Relaxed structures from a DFT study of these cases:
- dicarbonyl(methylcyclopentadienyl)(nitrosyl)molybdenum adsorbed on a full inhibitor layer of (dimethylamino)trimethylsilane (bound by SiMe3(NMe2) + H* → SiC3H9* + C2H7N; 2.7 per nm²) on amorphous Al2O3 with 7.2 OH per nm²
- the reaction O-H* + Mo(MeCp)(CO)2(NO) → O-Mo(CO)2(NO)* + MeCpH (Mo(MeCp)(CO)2(NO) = dicarbonyl(methylcyclopentadienyl)(nitrosyl)molybdenum) at a full inhibitor layer of (dimethylamino)trimethylsilane (bound by SiMe3(NMe2) + H* → SiC3H9* + C2H7N; 2.7 per nm²) on amorphous Al2O3 with 7.2 OH per nm²
- the reaction Mo(MeCp)(CO)2(NO) → Mo(MeCp)(CO)(NO)* + CO (Mo(MeCp)(CO)2(NO) = dicarbonyl(methylcyclopentadienyl)(nitrosyl)molybdenum) at a full inhibitor layer of (dimethylamino)trimethylsilane (bound by SiMe3(NMe2) + H* → SiC3H9* + C2H7N; 2.7 per nm²) on amorphous Al2O3 with 7.2 OH per nm²
- the reaction O-[C3H9Si]* + Mo(MeCp)(CO)2(NO) → O-Mo(CO)2(NO)* + [C3H9Si]MeCp (Mo(MeCp)(CO)2(NO) = dicarbonyl(methylcyclopentadienyl)(nitrosyl)molybdenum) at a full inhibitor layer of (dimethylamino)trimethylsilane (bound by SiMe3(NMe2) + H* → SiC3H9* + C2H7N; 2.7 per nm²) on amorphous Al2O3 with 7.2 OH per nm²
- dicarbonyl(methylcyclopentadienyl)(nitrosyl)molybdenum adsorbed on a full inhibitor layer of (dimethylamino)trimethylsilane (bound by SiMe3(NMe2) + H* → SiC3H9* + C2H7N; 2.7 per nm²), less one molecule per cell, on amorphous Al2O3 with 7.2 OH per nm²
- the reaction Mo(MeCp)(CO)2(NO) → Mo(MeCp)(CO)(NO)* + CO (Mo(MeCp)(CO)2(NO) = dicarbonyl(methylcyclopentadienyl)(nitrosyl)molybdenum) at a full inhibitor layer of (dimethylamino)trimethylsilane (bound by SiMe3(NMe2) + H* → SiC3H9* + C2H7N; 2.7 per nm²), less one molecule per cell, on amorphous Al2O3 with 7.2 OH per nm²
- the reaction O-H* + Mo(MeCp)(CO)2(NO) → O-Mo(CO)2(NO)* + MeCpH (Mo(MeCp)(CO)2(NO) = dicarbonyl(methylcyclopentadienyl)(nitrosyl)molybdenum) at a full inhibitor layer of (dimethylamino)trimethylsilane (bound by SiMe3(NMe2) + H* → SiC3H9* + C2H7N; 2.7 per nm²), less one molecule per cell, on amorphous Al2O3 with 7.2 OH per nm²
- the reaction O-[C3H9Si]* + Mo(MeCp)(CO)2(NO) → O-Mo(CO)2(NO)* + [C3H9Si]MeCp (Mo(MeCp)(CO)2(NO) = dicarbonyl(methylcyclopentadienyl)(nitrosyl)molybdenum) at a full inhibitor layer of (dimethylamino)trimethylsilane (bound by SiMe3(NMe2) + H* → SiC3H9* + C2H7N; 2.7 per nm²), less one molecule per cell, on amorphous Al2O3 with 7.2 OH per nm²

They can include metastable forms and reference structures, such as a clean host or a free molecule. Learned potentials proposed many of the starting structures, and made any amorphous part.

A slab (Al36C8H29MoNO64Si2), relaxed in r2SCAN+rVV10 with the first 52 atoms held:
141
Lattice="10.3634 0 0 -0.0736 10.699 0 0 0 32.5" pbc="T T F"
H 0.559 4.656 6
H 9.607 0.713 6.199
H 5.632 10.403 6.731
O 0.467 5.129 6.829
O 9.748 10.666 6.761
H 9.216 6.821 7.071
O 5.081 10.394 7.52
H 5.85 3.325 7.611
H 1.074 0.032 7.696
O 8.667 6.339 7.703
O 9.895 2.857 7.856
O 7.309 9.059 7.923
O 7.394 1.112 8.008
O 5.21 2.731 8.013
O 2.407 3.369 8.13
Al 9.449 4.684 8.081
Al 1.776 5.05 8.104
O 2.843 6.349 8.106
Al 8.641 10.293 8.097
O 1.708 0.529 8.281
Al 1.059 2.227 8.485
Al 5.694 1.061 8.626
O 7.882 4.029 8.639
O 9.609 8.793 8.656
Al 8.473 2.212 8.85
Al 5.698 9.097 8.78
Al 8.071 7.672 8.858
O 3.776 9.044 9.201
Al 3.864 3.176 9.336
O 0.419 4.942 9.326
O 9.387 0.712 9.424
Al 3.141 7.388 9.432
O 4.031 1.361 9.509
O 6.329 7.542 9.528
Al 2.936 10.63 9.5
O 5.972 10.427 9.972
Al 6.879 4.149 10.114
O 0.801 2.328 10.245
O 5.134 4.168 10.174
Al 10.305 8.272 10.16
O 1.593 7.613 10.329
O 9.011 7.104 10.36
O 7.605 2.534 10.503
O 2.728 4.054 10.619
Al 0.226 0.58 10.739
O 4.096 6.629 10.674
Al 0.954 4.024 10.781
O 1.936 10.629 10.955
O 7.274 5.504 11.122
Al 5.875 6.843 11.183
O 9.971 9.604 11.252
Al 4.009 4.947 11.604
Al 5.892 10.11 11.637
Al 8.886 5.934 11.72
O 10.062 4.553 11.956
Al 8.014 1.813 12.086
Al 1.998 7.279 12.079
O 9.731 1.306 12.208
O 6.372 8.44 12.193
O 4.39 10.545 12.478
O 6.873 0.556 12.583
O 2.48 5.652 12.569
O 5.236 5.974 12.621
O 0.284 7.444 12.667
Al 2.559 10.393 12.692
O 4.501 3.59 12.788
Al 10.101 9.147 12.902
O 2.761 8.529 13.064
O 7.635 3.103 13.195
O 2.3 1.452 13.303
O 8.622 5.944 13.529
O 0.904 10.237 13.519
Al 0.393 1.221 13.711
Al 3.514 2.556 13.79
Al 6.026 3.358 13.787
Al 9.664 4.368 13.834
Al 7.071 8.475 13.873
Al 5.368 0.241 14.009
O 8.814 8.652 13.958
Al 2.261 5.415 14.304
Al 5.156 6.145 14.328
O 0.178 2.88 14.372
Al 9.959 7.037 14.426
O 5.068 1.915 14.494
O 0.559 5.507 14.548
O 2.589 3.723 14.8
O 6.499 7.145 14.848
O 6.588 9.96 14.771
H 1.641 3.357 14.855
O 6.018 4.706 14.922
O 3.511 6.566 14.877
Al 2.846 8.349 14.945
O 3.83 10.047 14.865
O 9.462 0.796 14.965
O 1.005 8.034 15.155
Al 7.613 5.642 15.326
O 8.637 4.159 15.373
Al 8.029 10.606 15.633
Al 9.2 2.482 15.681
H 3.727 10.296 15.794
O 8.944 6.812 15.927
H 0.903 8.164 16.108
O 7.58 1.576 16.191
H 8.641 7.643 16.342
H 6.778 1.901 16.603
O 2.929 8.549 16.701
O 8.404 9.464 16.867
O 9.982 2.619 17.28
O 7.127 5.535 17.331
H 6.04 8.225 17.324
H 4.923 0.24 17.59
H 1.003 9.79 17.777
H 0.33 0.687 17.864
H 5.153 6.8 17.866
N 7.934 4.95 18.03
H 3.248 0.521 18.112
C 5.343 7.855 18.079
Si 3.727 8.771 18.099
C 0.301 10.408 18.344
C 4.068 10.616 18.29
Si 8.986 9.605 18.403
Mo 9.189 3.782 18.485
H 9.833 7.291 18.532
H 7.656 0.871 18.948
H 5.843 7.898 19.051
C 9.148 7.903 19.126
H 8.189 7.384 19.166
H 4.508 0.162 19.29
H 0.72 10.544 19.345
H 2.638 7.017 19.428
C 7.787 10.606 19.422
C 2.751 8.099 19.541
H 6.835 10.083 19.528
H 1.754 8.523 19.644
C 10.186 4.934 19.758
C 8.163 3.202 20.082
H 9.549 7.952 20.142
H 8.246 0.105 20.425
O 0.489 5.505 20.497
H 3.287 8.268 20.479
O 7.555 2.868 20.996

A molecule (C9H16Si), relaxed in r2SCAN+rVV10:
26
C9H16Si
Si 0.247 0.179 -1.035
C 2.091 -0.047 -1.284
H 2.322 -1.073 -1.581
H 2.442 0.611 -2.083
H 2.673 0.18 -0.391
C -0.607 -0.264 -2.64
H -0.16 0.283 -3.474
H -1.669 -0.018 -2.611
H -0.516 -1.33 -2.862
C -0.146 1.933 -0.54
H -1.186 2.018 -0.217
H 0.005 2.612 -1.382
H 0.486 2.271 0.283
C -0.357 -1.024 0.338
C -0.014 -0.472 1.678
C 1.368 -0.34 2.218
C -1.169 -0.077 2.277
C -2.293 -0.398 1.43
C -1.841 -1 0.302
H 0.109 -1.985 0.095
H 1.916 0.484 1.749
H 1.958 -1.245 2.05
H 1.344 -0.144 3.29
H -1.237 0.404 3.244
H -3.328 -0.191 1.667
H -2.437 -1.369 -0.52

A slab (Al36C14H37MoNO64Si2), relaxed in r2SCAN+rVV10 with the first 52 atoms held:
155
Lattice="10.3634 0 0 -0.0736 10.699 0 0 0 30" pbc="T T F"
H 0.559 4.656 6
H 9.607 0.713 6.199
H 5.632 10.403 6.731
O 0.467 5.129 6.829
O 9.748 10.666 6.761
H 9.216 6.821 7.071
O 5.081 10.394 7.52
H 5.85 3.325 7.611
H 1.074 0.032 7.696
O 8.667 6.339 7.703
O 9.895 2.857 7.856
O 7.309 9.059 7.923
O 7.394 1.112 8.008
O 5.21 2.731 8.013
O 2.407 3.369 8.13
Al 9.449 4.684 8.081
Al 1.776 5.05 8.104
O 2.843 6.349 8.106
Al 8.641 10.293 8.097
O 1.708 0.529 8.281
Al 1.059 2.227 8.485
Al 5.694 1.061 8.626
O 7.882 4.029 8.639
O 9.609 8.793 8.656
Al 8.473 2.212 8.85
Al 5.698 9.097 8.78
Al 8.071 7.672 8.858
O 3.776 9.044 9.201
Al 3.864 3.176 9.336
O 0.419 4.942 9.326
O 9.387 0.712 9.424
Al 3.141 7.388 9.432
O 4.031 1.361 9.509
O 6.329 7.542 9.528
Al 2.936 10.63 9.5
O 5.972 10.427 9.972
Al 6.879 4.149 10.114
O 0.801 2.328 10.245
O 5.134 4.168 10.174
Al 10.305 8.272 10.16
O 1.593 7.613 10.329
O 9.011 7.104 10.36
O 7.605 2.534 10.503
O 2.728 4.054 10.619
Al 0.226 0.58 10.739
O 4.096 6.629 10.674
Al 0.954 4.024 10.781
O 1.936 10.629 10.955
O 7.274 5.504 11.122
Al 5.875 6.843 11.183
O 9.971 9.604 11.252
Al 4.009 4.947 11.604
Al 5.887 10.12 11.643
Al 8.885 5.927 11.72
O 10.061 4.55 11.956
Al 8.017 1.818 12.091
Al 1.998 7.282 12.073
O 9.734 1.306 12.214
O 6.369 8.448 12.201
O 4.385 10.546 12.501
O 6.874 0.563 12.584
O 2.477 5.655 12.553
O 5.242 5.971 12.615
O 0.291 7.453 12.671
Al 2.55 10.401 12.685
O 4.507 3.593 12.799
Al 10.094 9.154 12.9
O 2.767 8.53 13.057
O 7.643 3.119 13.191
O 2.303 1.441 13.304
O 8.618 5.935 13.533
O 0.899 10.234 13.528
Al 0.38 1.22 13.732
Al 3.516 2.549 13.792
Al 6.033 3.341 13.801
Al 9.66 4.345 13.84
Al 7.073 8.489 13.882
Al 5.362 0.234 14.035
O 8.82 8.639 13.959
Al 2.256 5.392 14.281
Al 5.171 6.127 14.317
O 0.2 2.881 14.389
Al 9.976 7.043 14.417
O 5.069 1.912 14.496
O 0.557 5.51 14.527
H 1.603 3.338 14.806
O 2.566 3.711 14.769
O 6.498 7.147 14.847
O 6.609 9.975 14.787
O 6.039 4.702 14.931
O 3.521 6.523 14.862
Al 2.885 8.326 14.911
O 3.872 10.006 14.911
O 9.447 0.817 14.978
O 1.047 8.032 15.174
Al 7.645 5.638 15.277
O 8.661 4.162 15.394
Al 8.028 10.639 15.674
Al 9.236 2.503 15.787
O 8.95 6.825 15.916
H 3.918 10.053 15.88
H 0.943 8.112 16.131
O 7.586 1.597 16.242
H 8.637 7.661 16.311
O 3.153 8.44 16.689
H 6.889 1.892 16.828
O 8.391 9.47 16.898
H 3.571 7.644 17.023
H 0.075 5.489 17.221
O 10.066 2.483 17.306
H 1.761 4.984 17.327
O 7.203 5.588 17.319
O 3.737 3.179 17.387
H 0.674 0.14 17.922
C 0.828 5.062 17.889
H 1.024 9.126 17.976
C 4.092 4.023 18.075
N 6.272 5.495 18.06
Si 8.953 9.524 18.441
C 0.414 9.9 18.45
Si 0.183 3.425 18.53
H 0.975 5.764 18.713
H 9.139 7.051 18.707
H 2.531 7.244 18.754
H 8.27 1.122 18.921
H 2.161 1.946 18.961
H 4.906 8.432 19.031
H 8.342 4.382 19.181
Mo 4.937 5.401 19.247
C 8.64 7.863 19.24
H 7.572 7.63 19.262
C 8.095 0.147 19.38
H 6.944 10.655 19.378
C 3.252 7.027 19.525
H 0.791 10.013 19.471
C 1.446 2.499 19.569
C 9.15 3.866 19.701
C 4.505 7.675 19.689
H 0.931 1.776 20.208
H 8.734 2.989 20.199
H 2.01 3.169 20.226
C 5.695 3.842 20.207
H 9.003 7.859 20.272
H 8.416 0.212 20.424
H 9.514 4.545 20.479
C 3.102 6.103 20.601
O 6.088 2.952 20.817
H 2.252 5.459 20.768
C 5.126 7.148 20.856
H 6.091 7.432 21.249
C 4.25 6.184 21.431
H 3.947 4.496 22.723
C 4.466 5.454 22.716
H 5.525 5.275 22.899
H 4.079 6.049 23.546

A slab (Al36C14H37MoNO64Si2), relaxed in r2SCAN+rVV10 with the first 52 atoms held:
155
Lattice="10.3634 0 0 -0.0736 10.699 0 0 0 30" pbc="T T F"
H 0.559 4.656 6
H 9.607 0.713 6.199
H 5.632 10.403 6.731
O 0.467 5.129 6.829
O 9.748 10.666 6.761
H 9.216 6.821 7.071
O 5.081 10.394 7.52
H 5.85 3.325 7.611
H 1.074 0.032 7.696
O 8.667 6.339 7.703
O 9.895 2.857 7.856
O 7.309 9.059 7.923
O 7.394 1.112 8.008
O 5.21 2.731 8.013
O 2.407 3.369 8.13
Al 9.449 4.684 8.081
Al 1.776 5.05 8.104
O 2.843 6.349 8.106
Al 8.641 10.293 8.097
O 1.708 0.529 8.281
Al 1.059 2.227 8.485
Al 5.694 1.061 8.626
O 7.882 4.029 8.639
O 9.609 8.793 8.656
Al 8.473 2.212 8.85
Al 5.698 9.097 8.78
Al 8.071 7.672 8.858
O 3.776 9.044 9.201
Al 3.864 3.176 9.336
O 0.419 4.942 9.326
O 9.387 0.712 9.424
Al 3.141 7.388 9.432
O 4.031 1.361 9.509
O 6.329 7.542 9.528
Al 2.936 10.63 9.5
O 5.972 10.427 9.972
Al 6.879 4.149 10.114
O 0.801 2.328 10.245
O 5.134 4.168 10.174
Al 10.305 8.272 10.16
O 1.593 7.613 10.329
O 9.011 7.104 10.36
O 7.605 2.534 10.503
O 2.728 4.054 10.619
Al 0.226 0.58 10.739
O 4.096 6.629 10.674
Al 0.954 4.024 10.781
O 1.936 10.629 10.955
O 7.274 5.504 11.122
Al 5.875 6.843 11.183
O 9.971 9.604 11.252
Al 4.009 4.947 11.604
Al 5.879 10.127 11.646
Al 8.889 5.927 11.705
O 10.064 4.554 11.954
Al 8.009 1.815 12.092
Al 1.998 7.279 12.081
O 9.73 1.312 12.203
O 6.368 8.454 12.193
O 4.381 10.544 12.517
O 6.88 0.552 12.583
O 2.473 5.648 12.558
O 5.239 5.969 12.613
O 0.293 7.449 12.679
Al 2.544 10.399 12.688
O 4.494 3.6 12.812
Al 10.096 9.148 12.901
O 2.761 8.53 13.071
O 7.615 3.117 13.181
O 2.298 1.441 13.3
O 8.627 5.939 13.512
O 0.89 10.24 13.529
Al 0.371 1.227 13.718
Al 3.508 2.545 13.798
Al 6.019 3.335 13.812
Al 9.694 4.353 13.828
Al 7.077 8.515 13.869
O 8.826 8.621 13.963
Al 5.346 0.223 14.064
Al 2.258 5.383 14.29
Al 5.156 6.138 14.315
O 0.211 2.891 14.364
Al 9.97 7.059 14.45
O 5.059 1.909 14.502
O 0.559 5.527 14.535
H 1.611 3.331 14.834
O 2.574 3.703 14.8
O 6.504 7.15 14.794
O 6.616 9.983 14.796
O 9.418 0.844 14.946
O 6.047 4.719 14.93
O 3.512 6.52 14.859
Al 2.884 8.321 14.933
O 3.874 9.995 14.941
Al 7.653 5.642 15.116
O 1.026 8.048 15.197
O 8.649 4.172 15.357
Al 8.022 10.662 15.693
Al 9.231 2.52 15.767
O 8.879 6.769 15.941
H 3.961 10.051 15.91
H 0.899 8.26 16.131
O 7.611 1.614 16.289
H 8.568 7.603 16.345
O 3.169 8.416 16.693
H 0.806 0.145 16.911
O 8.482 9.492 16.881
H 6.983 1.836 16.978
H 0.683 5.578 17.029
H 3.415 7.589 17.108
O 10.155 2.572 17.224
H 2.149 4.638 17.386
H 1.478 9.461 17.729
O 5.397 0.023 17.784
C 1.209 5.014 17.802
O 6.291 6.53 17.832
C 0.741 10.262 17.836
Si 9.372 9.689 18.258
Si 0.133 3.611 18.418
H 8.379 4.893 18.36
H 9.997 7.306 18.468
H 1.184 0.242 18.608
H 1.443 5.688 18.628
C 5.866 7.295 18.585
N 5.238 9.886 18.611
H 8.815 1.269 18.854
H 2.23 7.547 19.036
C 8.922 4.337 19.129
C 9.483 8.031 19.107
C 8.637 0.298 19.319
H 3.747 5.176 19.279
H 8.505 7.61 19.344
H 7.56 0.154 19.414
H 2.049 2.402 19.461
H 8.262 3.555 19.515
C 1.065 2.742 19.795
Mo 5.003 8.568 19.83
H 9.13 5.032 19.946
C 2.785 7.746 19.938
H 10.045 8.109 20.042
H 0.515 1.878 20.171
H 9.058 0.321 20.327
C 3.802 5.37 20.349
H 2.328 9.899 20.296
H 1.213 3.424 20.637
C 2.834 8.999 20.611
H 4.773 5.031 20.712
C 3.588 6.815 20.663
H 3.034 4.762 20.83
C 6.662 8.863 20.87
O 7.54 8.998 21.599
C 4.131 7.506 21.774
C 3.667 8.858 21.75
H 4.789 7.075 22.515
H 3.891 9.62 22.48

A slab (Al36C14H37MoNO64Si2), relaxed in r2SCAN+rVV10 with the first 52 atoms held:
155
Lattice="10.3634 0 0 -0.0736 10.699 0 0 0 30" pbc="T T F"
H 0.559 4.656 6
H 9.607 0.713 6.199
H 5.632 10.403 6.731
O 0.467 5.129 6.829
O 9.748 10.666 6.761
H 9.216 6.821 7.071
O 5.081 10.394 7.52
H 5.85 3.325 7.611
H 1.074 0.032 7.696
O 8.667 6.339 7.703
O 9.895 2.857 7.856
O 7.309 9.059 7.923
O 7.394 1.112 8.008
O 5.21 2.731 8.013
O 2.407 3.369 8.13
Al 9.449 4.684 8.081
Al 1.776 5.05 8.104
O 2.843 6.349 8.106
Al 8.641 10.293 8.097
O 1.708 0.529 8.281
Al 1.059 2.227 8.485
Al 5.694 1.061 8.626
O 7.882 4.029 8.639
O 9.609 8.793 8.656
Al 8.473 2.212 8.85
Al 5.698 9.097 8.78
Al 8.071 7.672 8.858
O 3.776 9.044 9.201
Al 3.864 3.176 9.336
O 0.419 4.942 9.326
O 9.387 0.712 9.424
Al 3.141 7.388 9.432
O 4.031 1.361 9.509
O 6.329 7.542 9.528
Al 2.936 10.63 9.5
O 5.972 10.427 9.972
Al 6.879 4.149 10.114
O 0.801 2.328 10.245
O 5.134 4.168 10.174
Al 10.305 8.272 10.16
O 1.593 7.613 10.329
O 9.011 7.104 10.36
O 7.605 2.534 10.503
O 2.728 4.054 10.619
Al 0.226 0.58 10.739
O 4.096 6.629 10.674
Al 0.954 4.024 10.781
O 1.936 10.629 10.955
O 7.274 5.504 11.122
Al 5.875 6.843 11.183
O 9.971 9.604 11.252
Al 4.009 4.947 11.604
Al 5.886 10.119 11.643
Al 8.885 5.927 11.72
O 10.061 4.55 11.956
Al 8.016 1.818 12.092
Al 1.998 7.281 12.073
O 9.734 1.305 12.213
O 6.369 8.448 12.202
O 4.385 10.547 12.499
O 6.873 0.562 12.584
O 2.478 5.656 12.553
O 5.242 5.972 12.615
O 0.291 7.453 12.671
Al 2.55 10.401 12.685
O 4.506 3.594 12.798
Al 10.094 9.154 12.901
O 2.767 8.531 13.056
O 7.642 3.119 13.192
O 2.303 1.442 13.304
O 8.618 5.935 13.532
O 0.9 10.235 13.528
Al 0.38 1.22 13.732
Al 3.516 2.549 13.792
Al 6.033 3.342 13.8
Al 9.661 4.345 13.841
Al 7.074 8.49 13.883
Al 5.365 0.235 14.033
O 8.821 8.639 13.959
Al 2.256 5.393 14.281
Al 5.171 6.128 14.317
O 0.199 2.881 14.389
Al 9.976 7.043 14.417
O 5.07 1.912 14.496
O 0.558 5.511 14.528
H 1.606 3.339 14.809
O 2.568 3.712 14.77
O 6.498 7.147 14.847
O 6.609 9.976 14.787
O 6.038 4.703 14.931
O 3.522 6.524 14.862
Al 2.885 8.327 14.91
O 3.873 10.007 14.908
O 9.447 0.816 14.978
O 1.048 8.032 15.174
Al 7.645 5.638 15.278
O 8.661 4.162 15.394
Al 8.028 10.639 15.675
Al 9.237 2.503 15.787
O 8.95 6.824 15.916
H 3.918 10.055 15.878
H 0.944 8.111 16.131
O 7.588 1.597 16.244
H 8.637 7.661 16.311
O 3.153 8.443 16.688
H 6.891 1.893 16.829
O 8.391 9.469 16.899
H 3.577 7.651 17.023
H 0.072 5.493 17.22
O 10.07 2.483 17.304
H 1.757 4.991 17.335
O 7.201 5.588 17.32
O 3.729 3.212 17.404
H 0.669 0.151 17.927
C 0.821 5.067 17.892
H 1.027 9.138 17.972
C 4.087 4.06 18.086
N 6.271 5.518 18.066
Si 8.954 9.524 18.442
Si 0.179 3.428 18.529
C 0.414 9.908 18.45
H 0.965 5.768 18.717
H 9.146 7.051 18.703
H 2.51 7.265 18.756
H 8.266 1.119 18.922
H 2.17 1.969 18.968
H 4.881 8.465 19.034
H 8.327 4.368 19.165
C 8.649 7.862 19.241
Mo 4.935 5.438 19.255
H 7.582 7.626 19.271
C 8.091 0.143 19.38
H 6.94 10.649 19.371
C 3.233 7.053 19.528
H 0.791 10.017 19.472
C 1.44 2.507 19.574
C 9.137 3.862 19.693
C 4.483 7.706 19.692
H 0.928 1.772 20.199
H 8.726 2.984 20.192
H 1.988 3.179 20.242
C 5.69 3.886 20.23
H 9.021 7.857 20.27
H 8.406 0.207 20.425
H 9.49 4.549 20.47
C 3.087 6.128 20.603
H 2.238 5.48 20.771
O 6.076 3.002 20.851
C 5.105 7.182 20.86
H 6.068 7.471 21.255
C 4.233 6.214 21.435
H 3.936 4.526 22.729
C 4.451 5.487 22.72
H 5.51 5.312 22.906
H 4.06 6.082 23.549

A slab (Al36C6H30O61Si2), relaxed in r2SCAN+rVV10 with the first 52 atoms held:
135
Lattice="10.3634 0 0 -0.0736 10.699 0 0 0 27.5" pbc="T T F"
H 0.559 4.656 6
H 9.607 0.713 6.199
H 5.632 10.403 6.731
O 0.467 5.129 6.829
O 9.748 10.666 6.761
H 9.216 6.821 7.071
O 5.081 10.394 7.52
H 5.85 3.325 7.611
H 1.074 0.032 7.696
O 8.667 6.339 7.703
O 9.895 2.857 7.856
O 7.309 9.059 7.923
O 7.394 1.112 8.008
O 5.21 2.731 8.013
O 2.407 3.369 8.13
Al 9.449 4.684 8.081
Al 1.776 5.05 8.104
O 2.843 6.349 8.106
Al 8.641 10.293 8.097
O 1.708 0.529 8.281
Al 1.059 2.227 8.485
Al 5.694 1.061 8.626
O 7.882 4.029 8.639
O 9.609 8.793 8.656
Al 8.473 2.212 8.85
Al 5.698 9.097 8.78
Al 8.071 7.672 8.858
O 3.776 9.044 9.201
Al 3.864 3.176 9.336
O 0.419 4.942 9.326
O 9.387 0.712 9.424
Al 3.141 7.388 9.432
O 4.031 1.361 9.509
O 6.329 7.542 9.528
Al 2.936 10.63 9.5
O 5.972 10.427 9.972
Al 6.879 4.149 10.114
O 0.801 2.328 10.245
O 5.134 4.168 10.174
Al 10.305 8.272 10.16
O 1.593 7.613 10.329
O 9.011 7.104 10.36
O 7.605 2.534 10.503
O 2.728 4.054 10.619
Al 0.226 0.58 10.739
O 4.096 6.629 10.674
Al 0.954 4.024 10.781
O 1.936 10.629 10.955
O 7.274 5.504 11.122
Al 5.875 6.843 11.183
O 9.971 9.604 11.252
Al 4.009 4.947 11.604
Al 5.879 10.122 11.643
Al 8.892 5.928 11.702
O 10.067 4.554 11.955
Al 8.006 1.815 12.092
Al 1.995 7.277 12.081
O 9.728 1.312 12.203
O 6.368 8.454 12.197
O 4.381 10.545 12.505
O 6.874 0.552 12.585
O 2.477 5.65 12.567
O 5.237 5.973 12.618
O 0.286 7.441 12.672
Al 2.547 10.397 12.687
O 4.49 3.602 12.81
Al 10.1 9.143 12.902
O 2.753 8.529 13.07
O 7.603 3.117 13.175
O 2.3 1.442 13.302
O 8.628 5.937 13.507
O 0.893 10.239 13.524
Al 0.379 1.226 13.716
Al 3.506 2.548 13.799
Al 6.013 3.341 13.809
Al 9.707 4.351 13.826
Al 7.075 8.519 13.876
Al 5.36 0.232 14.046
O 8.826 8.62 13.965
Al 2.261 5.392 14.301
Al 5.146 6.152 14.321
O 0.218 2.89 14.36
O 5.059 1.912 14.501
O 0.56 5.529 14.541
Al 9.962 7.055 14.451
O 2.583 3.711 14.809
O 6.502 7.152 14.802
O 6.624 9.994 14.799
O 9.434 0.839 14.948
H 1.626 3.338 14.852
O 6.039 4.725 14.93
O 3.502 6.544 14.876
Al 2.862 8.337 14.94
O 3.888 9.999 14.916
Al 7.654 5.632 15.09
O 0.999 8.053 15.188
O 8.651 4.163 15.345
Al 8.043 10.658 15.694
Al 9.253 2.517 15.767
O 8.862 6.76 15.938
H 3.919 10.058 15.888
H 0.837 8.372 16.085
O 7.624 1.612 16.293
H 8.555 7.599 16.332
O 3.096 8.556 16.688
O 8.46 9.476 16.88
H 7.039 1.873 17.005
H 0.623 5.598 17.125
O 10.17 2.569 17.224
H 3.054 7.796 17.269
H 2.077 4.694 17.596
H 0.64 0.318 17.941
C 1.101 5.048 17.941
H 1.107 9.333 18.002
H 8.221 4.79 18.208
Si 9.006 9.561 18.437
Si 0.02 3.604 18.459
C 0.435 10.064 18.461
H 9.369 7.12 18.655
H 1.268 5.739 18.773
H 8.28 1.129 18.992
C 8.716 4.253 19.023
H 7.753 7.557 19.21
C 8.799 7.875 19.2
H 8.063 3.436 19.34
H 6.921 10.632 19.269
C 8.067 0.127 19.369
H 0.78 10.202 19.489
H 1.792 2.277 19.585
C 0.841 2.723 19.887
H 8.803 4.946 19.862
H 9.155 7.872 20.234
H 0.21 1.92 20.276
H 8.304 0.123 20.436
H 1.042 3.417 20.707
